Relaxed structures from a DFT study of the reaction O-H* + SiH2(NEt2)2 → O-SiH2(NEt2)* + HNEt2 (first ligand exchange) on hydroxylated α-Al2O3(0001), with 15.3 bridging OH per nm²

They can include metastable forms and reference structures, such as a clean host or a free molecule. Learned potentials proposed many of the starting structures, and made any amorphous part.

A slab (Al49C8H43N2O84Si), relaxed in r2SCAN+rVV10 with the first 35 atoms held:
187
Lattice="12.5758 0 0 -6.2879 10.891 0 0 0 27.5" pbc="T T F"
Al 0.001 0 6
Al 8.085 1.556 6
Al 3.594 3.112 6
Al -0.897 4.668 6
Al 7.187 6.224 6
Al 2.696 7.78 6
Al -1.796 9.335 6
O 11.002 0.59 6.137
O 1.299 1.069 6.137
O 3.871 1.453 6.137
O 6.511 2.146 6.137
O 9.383 2.625 6.137
O -0.621 3.009 6.137
O 2.019 3.702 6.137
O 4.892 4.181 6.137
O 7.464 4.565 6.137
O -2.472 5.258 6.137
O 0.401 5.737 6.137
O 2.972 6.121 6.137
O 5.612 6.814 6.137
O -4.091 7.293 6.137
O -1.519 7.677 6.137
O 1.121 8.369 6.137
O 3.994 8.848 6.137
O 6.565 9.233 6.137
O -3.37 9.925 6.137
O -0.498 10.404 6.137
O 2.074 10.789 6.137
Al 5.391 1.038 7.002
Al 0.899 2.594 7.002
Al 8.984 4.149 7.002
Al 4.492 5.705 7.002
Al 0.001 7.261 7.002
Al -4.491 8.817 7.002
Al 3.594 10.373 7.002
Al 2.695 0.519 7.28
Al 10.78 2.075 7.281
Al 6.289 3.631 7.281
Al 1.797 5.187 7.28
Al -2.694 6.742 7.281
Al 5.39 8.298 7.281
Al 0.899 9.854 7.281
O 4.276 0.064 8.28
O 6.789 0.559 8.279
O 9.597 0.933 8.28
O -0.217 1.621 8.28
O 2.297 2.114 8.276
O 5.107 2.488 8.278
O 7.868 3.177 8.282
O 10.381 3.671 8.278
O 0.614 4.044 8.277
O 3.378 4.733 8.278
O 5.891 5.227 8.278
O 8.699 5.6 8.28
O -1.115 6.289 8.28
O 1.399 6.783 8.278
O 4.209 7.157 8.279
O 6.97 7.844 8.281
O -3.092 8.338 8.278
O -0.283 8.712 8.279
O 2.478 9.401 8.28
O 4.992 9.895 8.278
O -4.775 10.267 8.279
Al 3.594 3.11 9.147
Al -0.898 4.666 9.15
Al 0.001 -0.001 9.151
Al 8.086 1.555 9.152
Al 7.187 6.222 9.152
Al 2.696 7.778 9.151
Al -1.795 9.333 9.151
Al 5.388 1.037 9.611
Al 0.895 2.594 9.61
Al 8.979 4.15 9.612
Al 4.489 5.705 9.61
Al -0.003 7.262 9.611
Al -4.494 8.817 9.611
Al 3.59 10.373 9.612
O 8.36 0.12 10.467
O 11.185 0.477 10.47
O 1.11 0.963 10.464
O 3.869 1.674 10.459
O 6.693 2.033 10.471
O 9.196 2.52 10.467
O -0.626 3.231 10.46
O 2.206 3.59 10.459
O 4.707 4.076 10.465
O 7.461 4.788 10.467
O -2.29 5.145 10.469
O 0.211 5.631 10.462
O 2.97 6.343 10.46
O 5.797 6.7 10.468
O 8.297 7.188 10.468
O -1.521 7.9 10.464
O 1.304 8.257 10.47
O 3.806 8.745 10.465
O 6.563 9.456 10.464
O -3.187 9.812 10.469
O -0.684 10.299 10.468
Al 2.695 0.516 11.384
Al 10.78 2.074 11.386
Al 6.288 3.628 11.391
Al 1.796 5.185 11.382
Al -2.695 6.742 11.386
Al 5.391 8.298 11.382
Al 0.9 9.851 11.39
Al 12.553 0.02 11.724
Al 8.062 1.575 11.724
Al 3.572 3.129 11.712
Al -0.921 4.689 11.721
Al 7.163 6.242 11.725
Al 2.673 7.794 11.723
Al -1.819 9.357 11.724
O 0.623 4.212 12.548
O 6.939 0.44 12.612
O 9.605 1.1 12.571
O -0.42 1.544 12.63
O 2.44 1.998 12.589
H 0.335 2.158 12.636
O 5.108 2.656 12.57
O 7.663 3.097 12.63
O -2.042 3.555 12.613
H 8.416 3.711 12.649
O 3.17 4.648 12.623
O 6.04 5.11 12.62
H 3.921 5.266 12.639
O 8.706 5.767 12.57
O -1.319 6.212 12.627
O 1.55 6.661 12.602
H -0.564 6.825 12.637
O 4.222 7.323 12.554
O 6.764 7.766 12.631
O -2.942 8.223 12.613
H 7.519 8.379 12.65
O -0.279 8.878 12.571
O 2.273 9.314 12.637
O 5.143 9.778 12.615
O -4.769 10.434 12.57
O -2.222 10.878 12.631
H 4.815 0.606 12.655
H 3.027 9.929 12.657
H 7.333 0.158 13.441
H 2.808 1.726 13.432
H -1.636 3.267 13.434
H 6.445 4.81 13.438
H -2.539 7.934 13.435
H 5.554 9.483 13.431
H 9.768 1.37 13.474
H 5.236 2.933 13.478
H 0.829 4.387 13.466
H 8.872 6.031 13.474
H 1.892 6.366 13.452
H 4.38 7.589 13.458
H -0.118 9.139 13.478
H -4.597 10.695 13.474
H 1.65 3.293 14.776
H 4.2 5.991 14.894
H 0.001 6.439 14.957
H 0.956 1.261 15.325
H 4.001 3.633 15.277
H 3.216 7.387 15.302
H 1.057 7.816 15.269
H 2.677 0.857 15.513
C 3.601 6.435 15.693
C 0.471 7.028 15.748
Si 2.601 3.846 15.762
C 1.703 0.863 16.013
N 2.477 5.547 15.967
H -4.845 10.715 16.228
H -0.32 7.506 16.332
C 1.338 6.154 16.649
H 5.286 7.414 16.637
C 4.495 6.707 16.9
H 0.727 5.349 17.069
N 2.218 3.021 17.227
H 4.967 5.784 17.241
C 1.764 1.635 17.325
H 1.689 6.744 17.508
H 3.932 7.132 17.733
H 0.777 1.589 17.802
H 2.452 1.102 18
H 3.119 4.54 18.318
C 2.716 3.54 18.495
H 3.553 2.919 18.854
H 0.809 4.227 19.259
C 1.654 3.619 19.586
H 1.277 2.632 19.855
H 2.073 4.069 20.488

A slab (Al49C8H43N2O84Si), relaxed in r2SCAN+rVV10 with the first 35 atoms held:
187
Lattice="12.5758 0 0 -6.2879 10.891 0 0 0 27.5" pbc="T T F"
Al 0.001 0 6
Al 8.085 1.556 6
Al 3.594 3.112 6
Al -0.897 4.668 6
Al 7.187 6.224 6
Al 2.696 7.78 6
Al -1.796 9.335 6
O 11.002 0.59 6.137
O 1.299 1.069 6.137
O 3.871 1.453 6.137
O 6.511 2.146 6.137
O 9.383 2.625 6.137
O -0.621 3.009 6.137
O 2.019 3.702 6.137
O 4.892 4.181 6.137
O 7.464 4.565 6.137
O -2.472 5.258 6.137
O 0.401 5.737 6.137
O 2.972 6.121 6.137
O 5.612 6.814 6.137
O -4.091 7.293 6.137
O -1.519 7.677 6.137
O 1.121 8.369 6.137
O 3.994 8.848 6.137
O 6.565 9.233 6.137
O -3.37 9.925 6.137
O -0.498 10.404 6.137
O 2.074 10.789 6.137
Al 5.391 1.038 7.002
Al 0.899 2.594 7.002
Al 8.984 4.149 7.002
Al 4.492 5.705 7.002
Al 0.001 7.261 7.002
Al -4.491 8.817 7.002
Al 3.594 10.373 7.002
Al 2.695 0.519 7.28
Al 10.78 2.075 7.281
Al 6.288 3.631 7.281
Al 1.797 5.187 7.281
Al -2.694 6.743 7.281
Al 5.39 8.298 7.281
Al 0.899 9.854 7.281
O 4.276 0.065 8.281
O 6.789 0.559 8.279
O 9.597 0.933 8.28
O -0.216 1.621 8.28
O 2.297 2.114 8.277
O 5.106 2.488 8.279
O 7.868 3.177 8.281
O 10.381 3.671 8.277
O 0.615 4.044 8.277
O 3.378 4.733 8.279
O 5.891 5.226 8.277
O 8.699 5.6 8.279
O -1.115 6.289 8.28
O 1.399 6.784 8.278
O 4.208 7.156 8.279
O 6.971 7.845 8.28
O -3.092 8.339 8.278
O -0.283 8.712 8.279
O 2.478 9.401 8.28
O 4.992 9.894 8.278
O -4.774 10.268 8.279
Al 3.594 3.11 9.148
Al -0.897 4.666 9.149
Al 0.001 -0.001 9.151
Al 8.086 1.555 9.152
Al 7.187 6.222 9.151
Al 2.696 7.779 9.153
Al -1.794 9.334 9.151
Al 5.388 1.038 9.612
Al 0.896 2.595 9.611
Al 8.98 4.15 9.611
Al 4.489 5.705 9.611
Al -0.002 7.261 9.611
Al -4.493 8.818 9.611
Al 3.59 10.373 9.611
O 8.36 0.12 10.466
O 11.185 0.477 10.469
O 1.111 0.964 10.466
O 3.87 1.675 10.463
O 6.693 2.033 10.471
O 9.196 2.521 10.467
O -0.627 3.23 10.458
O 2.207 3.589 10.46
O 4.708 4.076 10.465
O 7.462 4.788 10.466
O -2.29 5.145 10.469
O 0.212 5.63 10.461
O 2.968 6.343 10.461
O 5.799 6.7 10.464
O 8.299 7.189 10.467
O -1.52 7.901 10.464
O 1.303 8.257 10.471
O 3.804 8.745 10.464
O 6.563 9.456 10.463
O -3.187 9.813 10.469
O -0.684 10.3 10.468
Al 2.695 0.517 11.386
Al 10.781 2.074 11.385
Al 6.289 3.629 11.39
Al 1.797 5.187 11.387
Al -2.693 6.742 11.384
Al 5.389 8.296 11.379
Al 0.901 9.851 11.389
Al 12.552 0.019 11.723
Al 8.063 1.576 11.723
Al 3.573 3.131 11.714
Al -0.918 4.687 11.719
Al 7.164 6.243 11.722
Al 2.669 7.79 11.729
Al -1.819 9.357 11.721
O 0.626 4.204 12.541
O 4.224 7.317 12.544
O 6.943 0.441 12.615
O 9.605 1.101 12.57
O -0.421 1.542 12.63
O 2.444 2 12.603
H 0.335 2.154 12.639
O 5.109 2.657 12.574
O 7.663 3.097 12.63
O -2.038 3.556 12.616
O 3.171 4.65 12.62
O 6.042 5.111 12.615
H 3.917 5.273 12.649
O 8.708 5.768 12.569
O -1.316 6.214 12.621
O 1.546 6.661 12.61
H -0.557 6.823 12.634
O 6.764 7.765 12.629
O -2.941 8.222 12.612
H 7.518 8.38 12.649
O -0.28 8.883 12.576
O 2.275 9.315 12.636
O 5.141 9.776 12.612
O -4.77 10.435 12.57
O -2.221 10.877 12.631
H 4.817 0.605 12.654
H 8.415 3.713 12.651
H 3.031 9.927 12.652
H 7.349 0.157 13.437
H 2.834 1.723 13.436
H -1.628 3.263 13.433
H 6.441 4.82 13.438
H -2.532 7.932 13.431
H 5.547 9.479 13.43
H 9.769 1.373 13.473
H 5.252 2.943 13.477
H 0.854 4.359 13.458
H 8.87 6.037 13.472
H 1.859 6.377 13.479
H 4.391 7.563 13.452
H -0.128 9.177 13.474
H -4.603 10.699 13.474
H 1.764 3.536 14.85
H -0.393 5.473 14.782
H 2.977 7.872 15.013
H 4.171 6.58 15.205
H 4.051 4.318 15.397
H 0.772 7.523 15.541
N 2.222 6.04 15.667
C 3.29 7.04 15.661
Si 2.607 4.351 15.753
C -0.242 5.659 15.847
C 0.934 6.587 16.094
H 2.612 1.008 16.206
H -1.156 6.125 16.222
H -0.122 4.709 16.374
H 0.669 2.484 16.631
H 4.477 8.322 16.928
C 3.672 7.592 17.031
C 2.18 1.075 17.207
H 0.956 6.854 17.16
H 1.491 0.237 17.341
N 2.339 3.564 17.257
C 1.46 2.409 17.383
H 2.833 8.094 17.516
H 4.019 6.795 17.692
H 2.992 0.961 17.928
H 3.994 4.46 18.147
H 0.959 2.437 18.358
C 3.091 3.917 18.45
H 3.447 3.007 18.949
H 1.999 5.709 18.973
C 2.298 4.767 19.437
H 1.393 4.25 19.76
H 2.891 4.994 20.326

A slab (Al49C8H43N2O84Si), relaxed in r2SCAN+rVV10 with the first 35 atoms held:
187
Lattice="12.5758 0 0 -6.2879 10.891 0 0 0 27.5" pbc="T T F"
Al 0.001 0 6
Al 8.085 1.556 6
Al 3.594 3.112 6
Al -0.897 4.668 6
Al 7.187 6.224 6
Al 2.696 7.78 6
Al -1.796 9.335 6
O 11.002 0.59 6.137
O 1.299 1.069 6.137
O 3.871 1.453 6.137
O 6.511 2.146 6.137
O 9.383 2.625 6.137
O -0.621 3.009 6.137
O 2.019 3.702 6.137
O 4.892 4.181 6.137
O 7.464 4.565 6.137
O -2.472 5.258 6.137
O 0.401 5.737 6.137
O 2.972 6.121 6.137
O 5.612 6.814 6.137
O -4.091 7.293 6.137
O -1.519 7.677 6.137
O 1.121 8.369 6.137
O 3.994 8.848 6.137
O 6.565 9.233 6.137
O -3.37 9.925 6.137
O -0.498 10.404 6.137
O 2.074 10.789 6.137
Al 5.391 1.038 7.002
Al 0.899 2.594 7.002
Al 8.984 4.149 7.002
Al 4.492 5.705 7.002
Al 0.001 7.261 7.002
Al -4.491 8.817 7.002
Al 3.594 10.373 7.002
Al 2.695 0.519 7.281
Al 10.78 2.075 7.281
Al 6.289 3.631 7.281
Al 1.797 5.187 7.28
Al -2.694 6.743 7.281
Al 5.391 8.298 7.281
Al 0.899 9.854 7.28
O 4.275 0.065 8.281
O 6.789 0.559 8.278
O 9.598 0.933 8.279
O -0.216 1.621 8.281
O 2.297 2.114 8.277
O 5.106 2.489 8.278
O 7.868 3.177 8.281
O 10.382 3.671 8.278
O 0.615 4.044 8.278
O 3.377 4.733 8.278
O 5.891 5.227 8.278
O 8.7 5.601 8.279
O -1.115 6.289 8.28
O 1.398 6.783 8.276
O 4.209 7.156 8.278
O 6.97 7.845 8.282
O -3.092 8.338 8.279
O -0.284 8.712 8.278
O 2.478 9.401 8.279
O 4.993 9.895 8.278
O -4.775 10.268 8.28
Al 3.594 3.111 9.149
Al 2.696 7.778 9.149
Al 8.086 1.555 9.15
Al -0.897 4.666 9.152
Al 7.188 6.222 9.152
Al -1.795 9.334 9.151
Al -6.286 10.889 9.152
Al 5.387 1.038 9.611
Al 0.896 2.594 9.611
Al 8.982 4.15 9.612
Al 4.489 5.706 9.61
Al -0.003 7.261 9.61
Al -4.493 8.818 9.612
Al 3.591 10.373 9.61
O 8.359 0.122 10.461
O 11.186 0.477 10.47
O 1.112 0.965 10.468
O 3.869 1.677 10.463
O 6.694 2.034 10.469
O 9.197 2.52 10.466
O -0.624 3.232 10.462
O 2.205 3.589 10.464
O 4.708 4.077 10.463
O 7.463 4.788 10.464
O -2.288 5.145 10.469
O 0.213 5.632 10.464
O 2.967 6.345 10.456
O 5.796 6.699 10.472
O 8.299 7.188 10.468
O -1.52 7.901 10.464
O 1.302 8.257 10.466
O 3.807 8.744 10.463
O 6.564 9.455 10.466
O -3.187 9.813 10.47
O -0.685 10.3 10.466
Al 2.697 0.519 11.388
Al 10.781 2.074 11.386
Al 6.289 3.628 11.384
Al 1.796 5.186 11.383
Al -2.691 6.741 11.387
Al 5.389 8.296 11.387
Al 0.899 9.853 11.384
Al 12.554 0.02 11.724
Al 8.062 1.575 11.722
Al 3.573 3.133 11.717
Al -0.917 4.687 11.725
Al 7.166 6.244 11.724
Al 2.669 7.798 11.718
Al -1.818 9.356 11.723
O 6.939 0.443 12.61
O 9.605 1.098 12.566
O -0.423 1.542 12.63
O 2.452 2.003 12.616
H 0.329 2.159 12.65
O 5.112 2.661 12.571
O 7.666 3.098 12.628
O -2.044 3.555 12.61
H 8.425 3.707 12.643
O 0.626 4.208 12.559
O 3.177 4.662 12.61
O 6.053 5.105 12.624
H 3.926 5.282 12.627
O 8.709 5.767 12.569
O -1.319 6.21 12.629
O 1.549 6.666 12.609
O 4.211 7.32 12.555
O 6.763 7.764 12.633
O -2.941 8.222 12.612
O -0.276 8.881 12.572
O 2.275 9.325 12.617
O 5.143 9.776 12.615
H 3.028 9.94 12.635
O -4.768 10.436 12.57
O -2.218 10.878 12.629
H 4.822 0.603 12.653
H -0.563 6.82 12.652
H 7.517 8.378 12.653
H 7.336 0.158 13.436
H 2.863 1.717 13.436
H -1.649 3.269 13.437
H 6.492 4.775 13.413
H 1.937 6.378 13.44
H -2.537 7.934 13.434
H 5.552 9.475 13.431
H 9.774 1.346 13.475
H 5.243 2.95 13.474
H 0.82 4.432 13.471
H 8.88 6.027 13.474
H 4.354 7.56 13.47
H -0.115 9.159 13.474
H -4.599 10.705 13.472
H 5.26 6.14 14.791
H 1.749 4.619 15.106
H 4.15 3.951 15.193
H 1.395 7.731 15.2
H 2.825 8.747 15.188
H 4.889 7.753 15.36
C 4.941 6.7 15.673
C 2.115 8.24 15.844
Si 3.027 4.66 15.868
N 3.611 6.259 16.071
H 6.952 6.965 16.427
H 1.584 9.007 16.415
H 0.739 3.3 16.609
C 5.992 6.574 16.771
C 2.804 7.251 16.777
H 6.126 5.527 17.05
N 2.582 3.898 17.342
H 2.056 6.724 17.379
C 1.334 3.172 17.518
H 3.438 7.791 17.493
H 1.538 2.094 17.605
H 5.704 7.128 17.667
H 4.582 3.57 17.866
C 3.606 3.675 18.359
C 0.514 3.617 18.723
H 0.298 4.686 18.67
H 3.411 2.713 18.847
H -0.433 3.073 18.758
H 3.952 5.73 18.925
C 3.709 4.781 19.405
H 1.041 3.421 19.658
H 2.771 4.907 19.945
H 4.497 4.554 20.128

A slab (Al49C8H43N2O84Si), relaxed in r2SCAN+rVV10 with the first 35 atoms held:
187
Lattice="12.5758 0 0 -6.2879 10.891 0 0 0 27.5" pbc="T T F"
Al 0.001 0 6
Al 8.085 1.556 6
Al 3.594 3.112 6
Al -0.897 4.668 6
Al 7.187 6.224 6
Al 2.696 7.78 6
Al -1.796 9.335 6
O 11.002 0.59 6.137
O 1.299 1.069 6.137
O 3.871 1.453 6.137
O 6.511 2.146 6.137
O 9.383 2.625 6.137
O -0.621 3.009 6.137
O 2.019 3.702 6.137
O 4.892 4.181 6.137
O 7.464 4.565 6.137
O -2.472 5.258 6.137
O 0.401 5.737 6.137
O 2.972 6.121 6.137
O 5.612 6.814 6.137
O -4.091 7.293 6.137
O -1.519 7.677 6.137
O 1.121 8.369 6.137
O 3.994 8.848 6.137
O 6.565 9.233 6.137
O -3.37 9.925 6.137
O -0.498 10.404 6.137
O 2.074 10.788 6.137
Al 5.39 1.038 7.002
Al 0.899 2.594 7.002
Al 8.984 4.149 7.002
Al 4.492 5.705 7.002
Al 0.001 7.261 7.002
Al -4.49 8.817 7.002
Al 3.594 10.373 7.002
Al 2.696 0.519 7.281
Al 10.78 2.074 7.281
Al 6.289 3.631 7.28
Al 1.798 5.187 7.281
Al -2.694 6.743 7.282
Al 5.39 8.298 7.281
Al 0.899 9.854 7.281
O 4.275 0.065 8.281
O 6.788 0.559 8.278
O 9.598 0.933 8.277
O -0.216 1.621 8.28
O 2.297 2.115 8.278
O 5.106 2.488 8.278
O 7.868 3.177 8.281
O 10.381 3.671 8.278
O 0.614 4.045 8.278
O 3.376 4.733 8.279
O 5.89 5.227 8.277
O 8.699 5.6 8.28
O -1.115 6.289 8.281
O 1.399 6.782 8.279
O 4.208 7.156 8.279
O 6.971 7.845 8.28
O -3.092 8.339 8.28
O -0.283 8.712 8.28
O 2.479 9.4 8.28
O 4.993 9.894 8.279
O -4.774 10.268 8.28
Al 8.086 1.554 9.149
Al 3.595 3.111 9.15
Al 0.002 -0.001 9.152
Al -0.897 4.666 9.15
Al 7.187 6.223 9.15
Al 2.697 7.778 9.151
Al -1.795 9.335 9.152
Al 5.387 1.039 9.612
Al 0.896 2.593 9.611
Al 8.979 4.15 9.612
Al 4.489 5.705 9.612
Al -0.003 7.261 9.612
Al -4.493 8.818 9.613
Al 3.592 10.372 9.61
O 8.362 0.121 10.458
O 11.186 0.477 10.468
O 1.112 0.963 10.465
O 3.868 1.675 10.464
O 6.691 2.034 10.472
O 9.196 2.52 10.466
O -0.622 3.232 10.462
O 2.202 3.591 10.464
O 4.703 4.074 10.462
O 7.461 4.787 10.464
O -2.289 5.146 10.469
O 0.213 5.632 10.467
O 2.97 6.344 10.463
O 5.797 6.705 10.464
O 8.299 7.188 10.467
O -1.521 7.9 10.466
O 1.305 8.256 10.468
O 3.806 8.743 10.467
O 6.565 9.456 10.466
O -3.187 9.813 10.472
O -0.685 10.299 10.465
Al 2.694 0.518 11.39
Al 10.782 2.072 11.386
Al 6.284 3.629 11.394
Al 1.797 5.185 11.386
Al -2.694 6.741 11.388
Al 5.391 8.296 11.387
Al 0.901 9.852 11.379
Al 12.554 0.019 11.723
Al 8.065 1.578 11.718
Al 3.567 3.131 11.718
Al -0.92 4.687 11.721
Al 7.164 6.243 11.72
Al 2.673 7.798 11.724
Al -1.816 9.356 11.724
O 6.946 0.437 12.599
H 4.819 0.614 12.641
O 9.603 1.099 12.569
O -0.423 1.54 12.629
O 2.437 2.001 12.598
O 5.101 2.663 12.583
O 7.66 3.097 12.63
O -2.045 3.552 12.601
H 8.405 3.723 12.646
O 0.62 4.211 12.569
O 3.168 4.652 12.627
O 6.027 5.117 12.586
H 3.923 5.264 12.647
O 8.703 5.767 12.569
O -1.323 6.206 12.634
O 1.549 6.665 12.612
O 4.213 7.322 12.568
O 6.763 7.762 12.632
O -2.94 8.223 12.615
O -0.274 8.878 12.568
O 2.273 9.321 12.629
O 5.14 9.776 12.609
H 3.029 9.932 12.648
O -4.77 10.437 12.577
O -2.214 10.88 12.63
H 0.33 2.155 12.65
H -0.568 6.82 12.655
H 7.515 8.379 12.658
H 7.357 0.136 13.412
H 2.81 1.743 13.444
H -1.663 3.27 13.436
H 1.951 6.377 13.435
H -2.54 7.932 13.438
H 5.535 9.487 13.435
H 9.779 1.35 13.476
H 5.211 2.971 13.484
H 0.786 4.475 13.473
H 6.337 4.864 13.459
H 8.857 6.04 13.473
H 4.384 7.569 13.476
H -0.099 9.136 13.473
H -4.618 10.724 13.478
H 6.732 2 14.827
H 5.587 0.689 14.88
H 8.853 3.457 14.936
H 3.407 0.582 15.103
H -2.601 4.811 15.114
H 5.475 4.569 15.209
C 6.192 1.343 15.518
H 7.595 5.523 15.464
H 2.652 2.13 15.559
C 9.264 4.174 15.649
H 1.517 10.781 15.654
C 3.049 1.185 15.943
C 7.2 0.521 16.314
C 8.139 5.004 16.261
H 2.229 0.643 16.422
N 5.312 2.154 16.356
H 9.818 3.63 16.418
Si 5.596 3.833 16.503
H 7.875 1.177 16.866
C 4.175 1.458 16.938
H 8.562 5.793 16.896
N 7.183 4.212 17.021
H 0.416 10.753 17.03
H 4.511 0.51 17.376
H 4.532 4.286 17.445
H 3.788 2.06 17.764
H 8.633 3.332 18.262
C 7.626 3.761 18.334
H 6.976 2.936 18.646
H 8.265 5.682 19.132
C 7.605 4.854 19.397
H 6.595 5.252 19.515
H 7.937 4.461 20.361

A slab (Al49C4H32NO84Si), relaxed in r2SCAN+rVV10 with the first 35 atoms held:
171
Lattice="12.5758 0 0 -6.2879 10.891 0 0 0 27.5" pbc="T T F"
Al 0.001 0 6
Al 8.085 1.556 6
Al 3.594 3.112 6
Al -0.897 4.668 6
Al 7.187 6.224 6
Al 2.696 7.78 6
Al -1.796 9.335 6
O 11.002 0.59 6.137
O 1.299 1.069 6.137
O 3.871 1.453 6.137
O 6.511 2.146 6.137
O 9.383 2.625 6.137
O -0.621 3.009 6.137
O 2.019 3.702 6.137
O 4.892 4.181 6.137
O 7.464 4.565 6.137
O -2.472 5.258 6.137
O 0.401 5.737 6.137
O 2.972 6.121 6.137
O 5.612 6.814 6.137
O -4.091 7.293 6.137
O -1.519 7.677 6.137
O 1.121 8.369 6.137
O 3.994 8.848 6.137
O 6.565 9.233 6.137
O -3.37 9.925 6.137
O -0.498 10.404 6.137
O 2.074 10.789 6.137
Al 5.391 1.038 7.002
Al 0.899 2.594 7.002
Al 8.984 4.149 7.002
Al 4.492 5.705 7.002
Al 0.001 7.261 7.002
Al -4.491 8.817 7.002
Al 3.594 10.373 7.002
Al 2.696 0.519 7.28
Al 10.78 2.075 7.281
Al 6.289 3.631 7.281
Al 1.797 5.187 7.282
Al -2.694 6.742 7.28
Al 5.39 8.299 7.282
Al 0.899 9.855 7.28
O 4.277 0.065 8.278
O 6.79 0.559 8.278
O 9.598 0.933 8.279
O -0.215 1.622 8.279
O 2.298 2.115 8.276
O 5.107 2.488 8.278
O 7.869 3.177 8.281
O 10.381 3.672 8.276
O 0.616 4.046 8.279
O 3.376 4.735 8.284
O 5.89 5.226 8.276
O 8.699 5.601 8.278
O -1.113 6.288 8.281
O 1.4 6.783 8.279
O 4.204 7.154 8.284
O 6.969 7.845 8.279
O -3.092 8.338 8.276
O -0.282 8.711 8.279
O 2.478 9.401 8.28
O 4.992 9.894 8.278
O -4.775 10.269 8.278
Al 3.595 3.109 9.149
Al 7.184 6.222 9.149
Al -1.794 9.333 9.147
Al 0.002 0.001 9.151
Al 8.088 1.555 9.152
Al -0.897 4.665 9.151
Al 2.693 7.781 9.152
Al 5.391 1.037 9.609
Al 0.898 2.596 9.612
Al 8.981 4.15 9.61
Al 4.483 5.706 9.616
Al 0 7.26 9.611
Al -4.494 8.819 9.609
Al 3.593 10.374 9.612
O 8.363 0.118 10.466
O 11.187 0.48 10.468
O 1.114 0.966 10.465
O 3.873 1.673 10.46
O 6.698 2.031 10.468
O 9.197 2.521 10.466
O -0.626 3.234 10.455
O 2.208 3.585 10.467
O 4.711 4.074 10.463
O 7.463 4.788 10.463
O -2.287 5.146 10.466
O 0.221 5.641 10.476
O 2.954 6.338 10.486
O 5.798 6.701 10.461
O 8.296 7.188 10.461
O -1.524 7.899 10.459
O 1.306 8.255 10.473
O 3.806 8.741 10.461
O 6.566 9.46 10.461
O -3.186 9.814 10.464
O -0.682 10.298 10.463
Al 2.697 0.518 11.384
Al 10.781 2.079 11.386
Al 6.295 3.628 11.385
Al 1.796 5.165 11.417
Al -2.703 6.739 11.378
Al 5.397 8.303 11.384
Al 0.903 9.85 11.385
Al 12.556 0.027 11.725
Al 8.065 1.573 11.724
Al 3.582 3.125 11.715
Al -0.91 4.691 11.72
Al 7.16 6.244 11.72
Al 2.684 7.787 11.72
Al -1.821 9.356 11.714
O 4.241 7.324 12.533
O 6.944 0.434 12.611
H 4.826 0.596 12.647
O 9.608 1.105 12.57
O -0.418 1.554 12.623
O 2.459 1.996 12.606
H 0.325 2.182 12.63
O 5.122 2.648 12.564
O 7.665 3.096 12.629
O -2.04 3.566 12.613
O 0.621 4.218 12.555
O 3.187 4.645 12.619
O 6.04 5.109 12.613
H 3.931 5.271 12.632
O 8.703 5.769 12.566
O -1.321 6.225 12.618
H -0.612 6.889 12.581
O 6.77 7.769 12.623
O -2.949 8.226 12.601
H 7.525 8.381 12.645
O -0.279 8.871 12.556
O 2.275 9.305 12.634
O 5.139 9.786 12.604
O -4.767 10.439 12.567
O -2.215 10.873 12.626
H 8.42 3.708 12.652
O 1.597 6.681 12.719
H 3.034 9.913 12.667
H 7.333 0.149 13.441
H 2.859 1.705 13.429
H -1.631 3.282 13.435
H 6.444 4.823 13.436
H -2.566 7.951 13.437
H 5.51 9.491 13.438
H 9.773 1.373 13.474
H 5.293 2.906 13.469
H 0.775 4.489 13.486
H 8.86 6.041 13.469
H 4.399 7.482 13.463
H -0.125 9.111 13.47
H -4.601 10.698 13.474
Si 1.597 6.721 14.346
H 1.23 2.555 14.821
H 0.649 7.761 14.829
H 2.954 7.014 14.882
H 2.956 4.398 15.037
N 1.072 5.244 15.098
H -0.911 5.849 15.126
H -0.671 4.189 15.611
C 2.08 4.35 15.686
C -0.257 5.201 15.714
C 1.612 2.904 15.783
H 2.45 2.266 16.077
H 0.829 2.772 16.532
H 2.388 4.7 16.682
C -0.277 5.614 17.18
H 0.116 6.626 17.298
H -1.297 5.595 17.571
H 0.325 4.945 17.797
